Relaxed point defects in Ir2S7 (P21/m)

Each is one defect in a periodic cell, named by the atoms that it adds and removes. Nearby atoms may have rearranged, and its site needn't be the most stable one. Unless it was free, the lattice is the bulk crystal's, which may come from another functional.

One S vacancy (Ir16S55), relaxed in r2SCAN+rVV10:
71
Lattice="5.262 -7.7289 6.4689 5.262 7.7289 6.4689 -8.8036 23.1868 6.4857" pbc="T T T"
S 0.468 1.932 1.31
S -1.75 4.681 1.369
S 1.74 5.806 5.141
S 3.475 0.871 5.177
S 3.475 2.994 5.177
S -0.044 8.578 5.162
S -0.044 10.744 5.162
Ir 5.235 -0.004 6.484
Ir 1.726 3.872 6.497
Ir 5.235 3.869 6.484
Ir 1.731 7.737 6.5
Ir -1.807 11.586 6.502
Ir 1.731 11.585 6.5
Ir -1.793 15.451 6.497
Ir -5.311 19.325 6.506
S 3.496 -0.868 7.833
S 1.71 1.932 7.848
S 5.262 1.932 7.841
S -0.038 4.739 7.795
S 3.496 4.732 7.833
S -0.042 6.864 7.797
S 3.512 6.912 7.838
S -0.042 12.458 7.797
S -3.55 14.591 7.842
S -0.038 14.583 7.795
S -7.079 20.195 7.807
S -3.55 20.19 7.842
S -7.075 22.314 7.816
S -1.776 9.661 7.862
S 1.705 9.661 7.86
S -5.337 17.39 7.864
S -1.763 17.39 7.85
S 6.994 1.932 8.99
S -0.034 9.661 9.002
S -0.023 17.39 8.989
S 1.715 5.803 10.459
S 1.715 13.519 10.459
S -5.34 21.255 10.469
S -1.819 16.294 11.535
S -1.819 18.487 11.535
S 3.444 5.789 11.609
S 7.002 5.788 11.61
S 5.23 8.58 11.615
S 5.23 10.742 11.615
S -0.006 13.527 11.616
S 3.444 13.533 11.609
S -3.614 21.25 11.618
S -0.006 21.254 11.616
S -1.813 24.035 11.628
S -1.813 26.203 11.628
S 8.762 0.875 11.674
S 8.762 2.989 11.674
S 1.712 8.598 11.675
S 1.712 10.724 11.675
S 1.692 16.332 11.681
S 1.692 18.448 11.681
Ir 6.988 7.722 12.965
Ir 3.469 11.601 12.966
Ir -3.532 15.487 12.96
Ir -0.087 15.485 12.953
Ir 3.455 15.466 12.971
Ir -3.532 19.293 12.96
Ir -0.087 19.296 12.953
Ir -0.049 23.184 12.975
S 1.687 14.641 14.312
S -0.541 17.39 14.258
S 1.687 20.139 14.312
S -1.813 20.195 14.284
S -1.817 22.314 14.276
S -0.078 21.254 16.938
S 1.648 21.26 18.087
